Relaxed structures from a DFT study of a free-standing (001) film of 3 cation layers cut from tetragonal (P42/nmc) HfO2; indexed on a 3.6 × 3.6 × 5.2 Å cell, bare

They can include metastable forms, forms that only their symmetry keeps from distorting, and reference structures, such as a clean host or a free molecule. Many lattices were held, and may come from another functional. Learned potentials proposed many of the starting structures, and made any amorphous part.

A film (6 Hf and 12 O atoms), relaxed in r2SCAN+rVV10:
18
Lattice="5.0421 0 0 0 5.0421 0 0 0 21.3" pbc="T T F"
O 1.26 1.139 7.013
O 3.847 3.897 7.01
Hf 0.033 2.52 7.773
Hf 2.555 5.039 8.054
O 3.723 1.506 8.776
O 1.389 3.529 8.779
O 3.743 4.048 9.749
O 1.374 0.984 9.753
Hf 2.558 2.517 10.406
Hf 0.037 5.036 10.894
O 3.895 1.526 11.547
O 1.222 3.505 11.551
O 1.203 1.004 12.524
O 3.91 4.024 12.521
Hf 0.033 2.513 13.246
Hf 2.554 5.032 13.527
O 3.782 1.37 14.287
O 1.326 3.655 14.29

A film (6 Hf and 12 O atoms), relaxed in r2SCAN+rVV10 with its symmetry held:
18
Lattice="5.0421 0 0 0 5.0421 0 0 0 21.1" pbc="T T F"
O 1.261 1.261 6.982
O 3.782 3.782 6.982
Hf 2.521 0 7.914
Hf 0 2.521 7.914
O 3.782 1.261 8.83
O 1.261 3.782 8.83
O 1.261 1.261 9.606
O 3.782 3.782 9.606
Hf 0 0 10.55
Hf 2.521 2.521 10.55
O 3.782 1.261 11.494
O 1.261 3.782 11.494
O 1.261 1.261 12.27
O 3.782 3.782 12.27
Hf 2.521 0 13.186
Hf 0 2.521 13.186
O 3.782 1.261 14.118
O 1.261 3.782 14.118

A film (6 Hf and 12 O atoms), relaxed in r2SCAN+rVV10:
18
Lattice="5.0421 0 0 0 5.0421 0 0 0 21.3" pbc="T T F"
O 3.874 3.426 6.982
O 1.388 1.069 7.132
Hf 2.632 4.688 7.869
Hf 0.092 2.267 8.066
O 3.869 0.872 8.751
O 1.212 3.763 8.956
O 3.725 3.485 9.63
O 1.06 1.371 9.854
Hf 4.838 4.952 10.499
Hf 2.316 2.6 10.8
O 3.578 1.135 11.444
O 1.2 4.062 11.671
O 3.727 3.784 12.347
O 1.344 1.634 12.547
Hf 2.61 0.24 13.234
Hf 0.108 2.861 13.43
O 3.907 1.438 14.168
O 1.35 4.124 14.318
